Relaxed structures from a DFT study of Ni(EtCp)2 adsorbed on Ni/Si-terminated NiSi(111) precovered with 2.6 Si per nm²

They can include metastable forms and reference structures, such as a clean host or a free molecule. Learned potentials proposed many of the starting structures, and made any amorphous part.

A slab (C14H18Ni57Si68), relaxed in rev-vdW-DF2 with the first 68 atoms held:
157
Lattice="12.7812 0 0 -2.3901 12.0786 0 0 0 27.5" pbc="T T F"
Si 12.391 1.375 6
Si 5.402 4.395 6
Si 11.195 7.415 6
Si 4.207 10.434 6
Ni 7.761 0.351 6.214
Ni 0.773 3.371 6.214
Ni 6.566 6.391 6.214
Ni -0.422 9.41 6.214
Si 2.795 2.331 6.349
Si 8.588 5.351 6.349
Si 1.6 8.37 6.349
Si 7.393 11.39 6.349
Si 8.068 2.721 6.425
Si 1.08 5.741 6.425
Si 6.873 8.76 6.425
Si -0.115 11.78 6.425
Ni 10.09 1.681 6.56
Ni 3.102 4.701 6.56
Ni 8.895 7.721 6.56
Ni 1.907 10.74 6.56
Si 5.46 0.657 6.774
Si 11.253 3.677 6.774
Si 4.265 6.697 6.774
Si 10.058 9.716 6.774
Ni 4.741 2.824 7.511
Ni 10.534 5.844 7.511
Ni 3.546 8.863 7.511
Ni 9.339 11.883 7.511
Ni 1.213 1.257 7.78
Ni 7.007 4.277 7.78
Ni 0.018 7.296 7.78
Ni 5.811 10.316 7.78
Si 7.483 0.404 8.517
Si 0.494 3.424 8.517
Si 6.288 6.443 8.517
Si -0.701 9.463 8.517
Ni 8.646 2.4 8.731
Ni 1.658 5.42 8.731
Ni 7.451 8.439 8.731
Ni 0.463 11.459 8.731
Si 10.668 1.36 8.866
Si 3.16 1.75 8.942
Si 3.68 4.379 8.866
Si 8.953 4.77 8.942
Si 9.473 7.399 8.866
Si 1.965 7.789 8.942
Si 2.485 10.419 8.866
Si 7.758 10.809 8.942
Ni 5.182 0.71 9.077
Ni 10.975 3.73 9.077
Ni 3.987 6.749 9.077
Ni 9.78 9.769 9.077
Si 6.345 2.706 9.291
Si -0.643 5.725 9.291
Si 5.15 8.745 9.291
Si -1.838 11.765 9.291
Ni -0.167 1.853 10.028
Ni 5.627 4.873 10.028
Ni -1.362 7.892 10.028
Ni 4.432 10.912 10.028
Ni 9.087 0.286 10.296
Ni 2.099 3.305 10.296
Ni 7.892 6.325 10.296
Ni 0.903 9.345 10.296
Si 8.368 2.453 11.033
Si 1.38 5.472 11.033
Si 7.173 8.492 11.033
Si 0.185 11.512 11.033
Ni 3.741 1.417 11.208
Ni 9.534 4.443 11.242
Ni 2.548 7.474 11.245
Ni 8.347 10.479 11.237
Si 5.74 0.363 11.428
Si 11.032 0.775 11.444
Si 11.546 3.386 11.423
Si 4.558 6.407 11.417
Si 9.84 6.813 11.448
Si 10.378 9.431 11.441
Si 4.042 3.796 11.459
Si 2.842 9.849 11.456
Ni 6.062 2.749 11.606
Ni -0.917 5.771 11.612
Ni 4.875 8.787 11.595
Ni -2.116 11.802 11.618
Si 1.45 1.72 11.777
Si 7.244 4.737 11.798
Si 0.255 7.766 11.757
Si 6.049 10.78 11.788
Ni 7.69 0.879 12.526
Ni 0.718 3.886 12.526
Ni 6.508 6.907 12.516
Ni -0.452 9.952 12.635
Ni 9.909 2.297 12.814
Ni 2.933 5.322 12.823
Ni 8.721 8.328 12.811
Ni 1.731 11.347 12.945
Si 3.494 1.538 13.487
Si 9.249 4.449 13.592
Si 2.306 7.446 13.584
Si 8.025 10.495 13.572
Ni 11.433 0.475 13.719
Ni 10.273 6.481 13.723
Ni 3.347 9.498 13.685
Ni 4.5 3.527 13.758
Ni -0.154 7.557 13.919
Ni 1.071 1.614 13.99
Si 6.308 2.217 14.001
Si 11.91 2.774 14.011
Ni 6.856 4.617 14.005
Si -0.695 5.195 13.991
Si 4.937 5.823 14.033
Si 5.165 8.248 13.987
Si 10.704 8.77 14.03
Ni 5.657 10.66 13.992
Si -2.028 11.203 13.977
Si 3.74 11.843 14.018
Si 9.22 0.555 14.334
Si 8.048 6.585 14.328
Si 2.255 3.582 14.354
Si 1.167 9.456 14.357
Si 0.099 11.867 14.648
Si 8.423 2.739 15.012
Si 1.418 5.755 15.002
Si 7.267 8.776 15.025
C 0.952 9.783 16.284
C 0.413 11.237 16.446
H 0.242 9.021 16.638
H 6.83 0.034 16.652
H -0.592 11.268 16.902
H 2.912 8.937 17.07
C 2.242 9.8 17.062
H 5.18 9.818 17.322
C 2.675 11.145 17.325
C 1.459 11.91 17.291
H 3.814 0.904 17.503
C 4.057 11.665 17.593
H -1.632 9.28 17.752
C 5.053 10.613 18.073
H 6.04 11.065 18.243
H 6.38 0.421 18.312
H 9.539 9.624 18.414
C 10.582 9.407 18.687
Ni 1.536 10.568 18.776
H 4.717 10.147 19.012
H -1.715 11.493 19.027
H 10.593 8.443 19.216
H 0.248 8.168 19.591
C -1.619 10.526 19.552
C 0.579 9.137 19.956
C -0.188 10.334 19.967
C 1.886 9.418 20.504
H 10.545 10.63 20.464
C 0.675 11.366 20.493
H 2.783 0.331 20.617
H 2.688 8.694 20.624
C 1.926 10.787 20.872
H 2.77 11.315 21.308

A slab (C14H18Ni57Si68), relaxed in rev-vdW-DF2 with the first 68 atoms held:
157
Lattice="12.7812 0 0 -2.3901 12.0786 0 0 0 27.5" pbc="T T F"
Si 12.391 1.375 6
Si 5.402 4.395 6
Si 11.195 7.415 6
Si 4.207 10.434 6
Ni 7.761 0.351 6.214
Ni 0.773 3.371 6.214
Ni 6.566 6.391 6.214
Ni -0.422 9.41 6.214
Si 2.795 2.331 6.349
Si 8.588 5.351 6.349
Si 1.6 8.37 6.349
Si 7.393 11.39 6.349
Si 8.068 2.721 6.425
Si 1.08 5.741 6.425
Si 6.873 8.76 6.425
Si -0.115 11.78 6.425
Ni 10.09 1.681 6.56
Ni 3.102 4.701 6.56
Ni 8.895 7.721 6.56
Ni 1.907 10.74 6.56
Si 5.46 0.657 6.774
Si 11.253 3.677 6.774
Si 4.265 6.697 6.774
Si 10.058 9.716 6.774
Ni 4.741 2.824 7.511
Ni 10.534 5.844 7.511
Ni 3.546 8.863 7.511
Ni 9.339 11.883 7.511
Ni 1.213 1.257 7.78
Ni 7.007 4.277 7.78
Ni 0.018 7.296 7.78
Ni 5.811 10.316 7.78
Si 7.483 0.404 8.517
Si 0.494 3.424 8.517
Si 6.288 6.443 8.517
Si -0.701 9.463 8.517
Ni 8.646 2.4 8.731
Ni 1.658 5.42 8.731
Ni 7.451 8.439 8.731
Ni 0.463 11.459 8.731
Si 10.668 1.36 8.866
Si 3.16 1.75 8.942
Si 3.68 4.379 8.866
Si 8.953 4.77 8.942
Si 9.473 7.399 8.866
Si 1.965 7.789 8.942
Si 2.485 10.419 8.866
Si 7.758 10.809 8.942
Ni 5.182 0.71 9.077
Ni 10.975 3.73 9.077
Ni 3.987 6.749 9.077
Ni 9.78 9.769 9.077
Si 6.345 2.706 9.291
Si -0.643 5.725 9.291
Si 5.15 8.745 9.291
Si -1.838 11.765 9.291
Ni -0.167 1.853 10.028
Ni 5.627 4.873 10.028
Ni -1.362 7.892 10.028
Ni 4.432 10.912 10.028
Ni 9.087 0.286 10.296
Ni 2.099 3.305 10.296
Ni 7.892 6.325 10.296
Ni 0.903 9.345 10.296
Si 8.368 2.453 11.033
Si 1.38 5.472 11.033
Si 7.173 8.492 11.033
Si 0.185 11.512 11.033
Ni 3.738 1.423 11.241
Ni 9.536 4.448 11.243
Ni 2.545 7.469 11.24
Ni 8.341 10.476 11.223
Si 5.745 0.362 11.422
Si 11.032 0.78 11.446
Si 11.552 3.394 11.426
Si 4.538 6.401 11.405
Si 10.354 9.432 11.424
Si 4.041 3.791 11.452
Si 9.822 6.819 11.477
Si 2.852 9.832 11.455
Ni 6.064 2.745 11.6
Ni -0.926 5.774 11.607
Ni 4.88 8.794 11.624
Ni -2.117 11.815 11.6
Si 1.447 1.732 11.802
Si 7.252 4.729 11.791
Si 0.253 7.763 11.798
Si 6.049 10.785 11.785
Ni 7.695 0.873 12.518
Ni 0.713 3.91 12.549
Ni 6.496 6.875 12.466
Ni -0.474 9.94 12.529
Ni 9.919 2.299 12.815
Ni 2.932 5.317 12.82
Ni 1.736 11.35 12.825
Ni 8.72 8.342 12.883
Si 8.052 10.541 13.52
Si 3.468 1.434 13.584
Si 9.255 4.463 13.588
Si 2.258 7.477 13.58
Ni 11.479 0.477 13.726
Ni 4.491 3.473 13.726
Ni 10.266 6.506 13.746
Ni 3.293 9.514 13.738
Ni 1.062 1.597 14.007
Si 6.309 2.194 13.989
Si 11.912 2.783 14.033
Ni 6.855 4.598 13.998
Si -0.709 5.221 13.998
Si 4.94 5.785 14.004
Ni -0.133 7.629 14.006
Si 5.083 8.199 14.003
Si 10.735 8.828 14.007
Ni 5.673 10.643 13.994
Si -1.871 11.272 13.966
Si 3.738 11.831 14.022
Si 9.235 0.554 14.309
Si 2.269 3.555 14.341
Si 8.008 6.577 14.334
Si 1.062 9.6 14.341
Si 7.191 8.786 14.896
Si 8.426 2.741 15.002
Si 1.426 5.73 14.958
Si 0.239 11.79 14.989
C 7.623 9.201 16.807
H 9.917 9.175 16.809
H 4.853 9.873 16.767
H 9.777 11.868 16.841
C 9.006 9.756 16.961
C 8.95 11.176 16.988
H 7.452 8.241 17.316
C 7.582 11.535 17.266
H 7.147 0.218 17.365
H 9.599 0.469 17.407
C 6.819 10.343 17.359
C 5.365 10.231 17.683
H -1.062 10.379 17.96
C 4.708 11.526 18.151
H 5.222 9.424 18.424
H 3.646 11.358 18.381
H 0.337 9.581 18.697
Ni 8.469 10.532 18.805
C -0.593 10.122 18.92
H 5.196 11.924 19.054
H 11.061 8.304 19.285
H -0.32 11.062 19.422
C -1.518 9.265 19.787
C 9.955 9.904 20.148
H 0.053 0.02 20.3
H 8.578 8.128 20.296
C 8.719 9.203 20.381
C 9.714 11.301 20.404
H -0.996 9.007 20.728
C 7.726 10.165 20.714
C 8.349 11.464 20.736
H 10.237 0.326 20.945
H 6.678 9.96 20.922

A slab (C14H18Ni57Si68), relaxed in rev-vdW-DF2 with the first 68 atoms held:
157
Lattice="12.7812 0 0 -2.3901 12.0786 0 0 0 27.5" pbc="T T F"
Si 12.391 1.375 6
Si 5.402 4.395 6
Si 11.195 7.415 6
Si 4.207 10.434 6
Ni 7.761 0.351 6.214
Ni 0.773 3.371 6.214
Ni 6.566 6.391 6.214
Ni -0.422 9.41 6.214
Si 2.795 2.331 6.349
Si 8.588 5.351 6.349
Si 1.6 8.37 6.349
Si 7.393 11.39 6.349
Si 8.068 2.721 6.425
Si 1.08 5.741 6.425
Si 6.873 8.76 6.425
Si -0.115 11.78 6.425
Ni 10.09 1.681 6.56
Ni 3.102 4.701 6.56
Ni 8.895 7.721 6.56
Ni 1.907 10.74 6.56
Si 5.46 0.657 6.774
Si 11.253 3.677 6.774
Si 4.265 6.697 6.774
Si 10.058 9.716 6.774
Ni 4.741 2.824 7.511
Ni 10.534 5.844 7.511
Ni 3.546 8.863 7.511
Ni 9.339 11.883 7.511
Ni 1.213 1.257 7.78
Ni 7.007 4.277 7.78
Ni 0.018 7.296 7.78
Ni 5.811 10.316 7.78
Si 7.483 0.404 8.517
Si 0.494 3.424 8.517
Si 6.288 6.443 8.517
Si -0.701 9.463 8.517
Ni 8.646 2.4 8.731
Ni 1.658 5.42 8.731
Ni 7.451 8.439 8.731
Ni 0.463 11.459 8.731
Si 10.668 1.36 8.866
Si 3.16 1.75 8.942
Si 3.68 4.379 8.866
Si 8.953 4.77 8.942
Si 9.473 7.399 8.866
Si 1.965 7.789 8.942
Si 2.485 10.419 8.866
Si 7.758 10.809 8.942
Ni 5.182 0.71 9.077
Ni 10.975 3.73 9.077
Ni 3.987 6.749 9.077
Ni 9.78 9.769 9.077
Si 6.345 2.706 9.291
Si -0.643 5.725 9.291
Si 5.15 8.745 9.291
Si -1.838 11.765 9.291
Ni -0.167 1.853 10.028
Ni 5.627 4.873 10.028
Ni -1.362 7.892 10.028
Ni 4.432 10.912 10.028
Ni 9.087 0.286 10.296
Ni 2.099 3.305 10.296
Ni 7.892 6.325 10.296
Ni 0.903 9.345 10.296
Si 8.368 2.453 11.033
Si 1.38 5.472 11.033
Si 7.173 8.492 11.033
Si 0.185 11.512 11.033
Ni 3.743 1.426 11.243
Ni 9.535 4.45 11.239
Ni 2.55 7.456 11.199
Ni 8.339 10.481 11.243
Si 5.756 0.37 11.428
Si 11.531 3.385 11.409
Si 4.56 6.413 11.417
Si 10.352 9.424 11.428
Si 11.029 0.773 11.453
Si 4.03 3.797 11.475
Si 9.84 6.813 11.455
Si 2.848 9.836 11.455
Ni 6.064 2.752 11.606
Ni -0.91 5.778 11.627
Ni 4.87 8.796 11.601
Ni -2.118 11.805 11.602
Si 1.458 1.712 11.792
Si 7.242 4.742 11.797
Si 0.253 7.771 11.781
Si 6.047 10.789 11.8
Ni 7.701 0.887 12.544
Ni 0.707 3.86 12.475
Ni 6.51 6.921 12.529
Ni -0.48 9.94 12.537
Ni 9.922 2.3 12.824
Ni 8.725 8.33 12.827
Ni 1.736 11.352 12.824
Ni 2.932 5.32 12.883
Si 2.264 7.533 13.475
Si 3.465 1.438 13.584
Si 9.244 4.457 13.58
Si 8.062 10.494 13.586
Ni 11.477 0.455 13.727
Ni 4.479 3.477 13.741
Ni 10.281 6.494 13.737
Ni 3.296 9.537 13.745
Ni 1.061 1.575 13.999
Si 6.291 2.201 13.998
Si 11.931 2.769 14.009
Ni 6.855 4.609 14.004
Si -0.707 5.188 14.011
Si 4.939 5.802 14.001
Ni -0.12 7.614 13.987
Si 5.12 8.258 13.969
Si 10.73 8.806 14.025
Ni 5.662 10.659 14.006
Si -1.885 11.248 13.992
Si 3.73 11.845 14.033
Si 9.254 0.54 14.339
Si 2.228 3.538 14.345
Si 8.05 6.579 14.34
Si 1.061 9.598 14.355
Si 1.442 5.758 14.832
Si 8.42 2.719 14.972
Si 7.229 8.769 14.996
Si 0.235 11.789 14.985
H 4.194 6.959 16.493
C 2.007 6.294 16.673
H 1.569 7.293 16.81
C 3.485 6.224 16.871
H -0.283 4.382 17.169
H -0.753 6.841 17.229
H 3.433 9.143 17.275
H 4.84 4.521 17.414
C 3.841 4.953 17.394
H 4.683 10.382 17.458
C 1.563 5.257 17.667
C 2.634 4.35 17.891
C 0.13 4.995 18
C 4.028 9.698 18.017
C -0.73 6.25 18.158
H 5.603 8.231 18.29
H 2.552 3.373 18.365
H 11.013 5.979 18.394
H 3.334 10.312 18.612
H 0.073 4.36 18.899
Ni 3.12 6.029 18.924
C 4.852 8.764 18.901
H -0.349 6.896 18.964
H 1.945 8.523 19.602
H 5.439 9.364 19.62
C 4.057 7.761 19.685
C 2.656 7.782 19.959
H 5.654 6.308 20.33
C 4.607 6.603 20.361
C 2.346 6.63 20.756
C 3.566 5.928 21.036
H 1.357 6.351 21.112
H 3.658 5.015 21.618

A slab (C14H18Ni57Si68), relaxed in rev-vdW-DF2 with the first 68 atoms held:
157
Lattice="12.7812 0 0 -2.3901 12.0786 0 0 0 27.5" pbc="T T F"
Si 12.391 1.375 6
Si 5.402 4.395 6
Si 11.195 7.415 6
Si 4.207 10.434 6
Ni 7.761 0.351 6.214
Ni 0.773 3.371 6.214
Ni 6.566 6.391 6.214
Ni -0.422 9.41 6.214
Si 2.795 2.331 6.349
Si 8.588 5.351 6.349
Si 1.6 8.37 6.349
Si 7.393 11.39 6.349
Si 8.068 2.721 6.425
Si 1.08 5.741 6.425
Si 6.873 8.76 6.425
Si -0.115 11.78 6.425
Ni 10.09 1.681 6.56
Ni 3.102 4.701 6.56
Ni 8.895 7.721 6.56
Ni 1.907 10.74 6.56
Si 5.46 0.657 6.774
Si 11.253 3.677 6.774
Si 4.265 6.697 6.774
Si 10.058 9.716 6.774
Ni 4.741 2.824 7.511
Ni 10.534 5.844 7.511
Ni 3.546 8.863 7.511
Ni 9.339 11.883 7.511
Ni 1.213 1.257 7.78
Ni 7.007 4.277 7.78
Ni 0.018 7.296 7.78
Ni 5.811 10.316 7.78
Si 7.483 0.404 8.517
Si 0.494 3.424 8.517
Si 6.288 6.443 8.517
Si -0.701 9.463 8.517
Ni 8.646 2.4 8.731
Ni 1.658 5.42 8.731
Ni 7.451 8.439 8.731
Ni 0.463 11.459 8.731
Si 10.668 1.36 8.866
Si 3.16 1.75 8.942
Si 3.68 4.379 8.866
Si 8.953 4.77 8.942
Si 9.473 7.399 8.866
Si 1.965 7.789 8.942
Si 2.485 10.419 8.866
Si 7.758 10.809 8.942
Ni 5.182 0.71 9.077
Ni 10.975 3.73 9.077
Ni 3.987 6.749 9.077
Ni 9.78 9.769 9.077
Si 6.345 2.706 9.291
Si -0.643 5.725 9.291
Si 5.15 8.745 9.291
Si -1.838 11.765 9.291
Ni -0.167 1.853 10.028
Ni 5.627 4.873 10.028
Ni -1.362 7.892 10.028
Ni 4.432 10.912 10.028
Ni 9.087 0.286 10.296
Ni 2.099 3.305 10.296
Ni 7.892 6.325 10.296
Ni 0.903 9.345 10.296
Si 8.368 2.453 11.033
Si 1.38 5.472 11.033
Si 7.173 8.492 11.033
Si 0.185 11.512 11.033
Ni 3.743 1.417 11.221
Ni 9.532 4.443 11.241
Ni 2.548 7.467 11.243
Ni 8.338 10.489 11.24
Si 5.756 0.373 11.423
Si 11.54 3.382 11.423
Si 4.044 3.799 11.446
Si 4.564 6.413 11.426
Si 10.331 9.421 11.405
Si 11.035 0.773 11.455
Si 9.834 6.81 11.452
Si 2.835 9.838 11.476
Ni 6.066 2.756 11.599
Ni -0.924 5.764 11.601
Ni 4.868 8.793 11.607
Ni -2.107 11.813 11.625
Si 1.451 1.727 11.787
Si 7.241 4.751 11.801
Si 0.264 7.749 11.791
Si 6.047 10.782 11.798
Ni 7.71 0.881 12.527
Ni 0.708 3.894 12.521
Ni 6.507 6.929 12.548
Ni -0.492 9.894 12.466
Ni 9.921 2.291 12.825
Ni 2.931 5.318 12.816
Ni 8.726 8.337 12.821
Ni 1.732 11.362 12.883
Si 3.456 1.483 13.517
Si 9.261 4.454 13.584
Si 2.269 7.482 13.587
Si 8.051 10.496 13.58
Ni 11.477 0.455 13.738
Ni 4.492 3.496 13.727
Ni 10.284 6.493 13.726
Ni 3.28 9.525 13.746
Ni 1.077 1.583 13.996
Si 6.314 2.213 13.964
Si 11.923 2.771 14.024
Ni 6.856 4.617 14.007
Si -0.68 5.213 13.99
Si 4.925 5.803 14.033
Ni -0.133 7.616 13.997
Si 5.087 8.24 13.998
Si 10.734 8.804 14.004
Ni 5.662 10.649 14.006
Si -1.904 11.219 14.005
Si 3.748 11.847 14.003
Si 9.246 0.541 14.341
Si 2.249 3.572 14.315
Si 8.062 6.575 14.341
Si 1.021 9.594 14.332
Si 0.209 11.804 14.892
Si 8.423 2.731 14.989
Si 1.437 5.76 15
Si 7.22 8.751 14.96
C 3.057 0.128 16.8
H 5.35 0.077 16.777
H 0.298 0.827 16.786
H 5.239 2.772 16.84
C 4.447 0.666 16.944
C 4.406 2.087 16.987
C 3.046 2.457 17.285
H 0.492 11.244 17.304
C 2.27 1.272 17.37
H 0.227 3.245 17.405
H 2.685 3.471 17.439
C 0.817 1.172 17.703
H 7.187 1.272 17.907
C 0.175 2.469 18.185
H 0.671 0.359 18.437
H 11.895 2.309 18.42
H 8.582 0.417 18.585
C 7.668 0.966 18.848
Ni 3.945 1.423 18.801
H 0.672 2.855 19.089
H 4.124 11.235 19.164
H 7.968 1.88 19.381
C 6.74 0.095 19.697
C 5.449 0.744 20.1
H 1.66 11.063 20.235
C 4.208 0.056 20.342
H 5.973 2.928 20.29
C 5.233 2.138 20.391
H 4.879 11.872 20.62
C 3.236 1.024 20.717
C 3.878 2.313 20.755
H 2.19 0.829 20.944
H 3.395 3.256 20.997
